Relaxed crystal structures

MgTi2Rh3 (P4/mmm), relaxed in r2SCAN:
{"group": "P4/mmm", "cell": {"a": 3.108, "c": 9.207}, "sites": [["Mg", "1a", 0, 0, 0], ["Ti", "2g", 0, 0, 0.3307], ["Rh", "1d", 0.5, 0.5, 0.5], ["Rh", "2h", 0.5, 0.5, 0.1811]]}
